Trigonal LaHfBiO6 from first principles

LaHfBiO6 was modelled from LaZrSbO6 (P312; itself a constructed crystal) by replacing Sb by Bi, then replacing Zr by Hf.

Method
We optimised the atoms and lattice with plane-wave HSE06 in our DFT code, keeping the symmetry. We then ran the hybrid DD-r2SCANH+SOC (our DFT code) on the result. For comparison we relaxed it with r2SCAN (our DFT code).

Computing times, on virtual CPUs of a shared AMD EPYC server
Method | k-points | One run
HSE06 (our DFT code) | 5×5×5 | 65 s on 2 CPUs
r2SCAN (our DFT code) | 5×5×5 | 35 s on 1 CPU
SCAN (VASP) | 5×5×5 | not given
TASK (VASP) | 5×5×5 | not given
DD-r2SCANH+SOC (our DFT code) | 3×3×3 | 3.6 min on 2 CPUs
HSE06+BSE (VASP) | 5×5×5 | not given
One run is the wall time to compute the 9-atom cell from scratch, at fixed geometry with those k-points, plus any analysis of its bands, orbitals and charges, which differs between methods. One run of DD-r2SCANH+SOC (our DFT code) leaves out the run for its permittivity. The time of a method with +BSE in its name includes its semilocal bands and screening, but not the run whose gap it borrows.

DD-r2SCANH is a dielectric-dependent global hybrid on r2SCAN, whose share of exact exchange is 1/ε∞. By the cell's electronic permittivity in r2SCAN, 1/ε∞ is 23.3%.

Structure
The crystal is trigonal (P312). Its primitive cell in JSON:
{"lattice_angstrom": [[5.5055, 0.0, 0.0], [-2.7528, 4.7679, 0.0], [0.0, 0.0, 5.1629]], "species": ["O", "O", "O", "O", "O", "O", "Hf", "Bi", "La"], "fractional": [[0.3636, 0.0004, 0.2809], [0.9996, 0.3631, 0.2809], [0.6369, 0.6364, 0.2809], [0.9996, 0.6364, 0.7191], [0.6369, 0.0004, 0.7191], [0.3636, 0.3631, 0.7191], [0.3333, 0.6667, 0.5], [0.6667, 0.3333, 0.5], [0.0, 0.0, 0.0]]}

La has 6 O at 2.47 Å; Hf has 6 O at 2.09 Å; Bi has 6 O at 2.09 Å.

Properties
Property | Method and value
Band gap (eV) | HSE06 gives 3.63, r2SCAN gives 2.43, DD-r2SCANH+SOC gives 4.54
Formation energy (eV/atom) | HSE06 gives −2.486, r2SCAN gives −2.647
Volume per atom (Å³) | HSE06 gives 15.06, r2SCAN gives 15.14
Harmonic-mean electron mass (m_e) | r2SCAN gives 0.603

In HSE06 the gap is indirect. TASK in the program VASP disagrees on the harmonic-mean electron mass, giving 0.838 m_e.

Stability
At 0 K, HSE06 finds no imaginary vibration at the zone centre.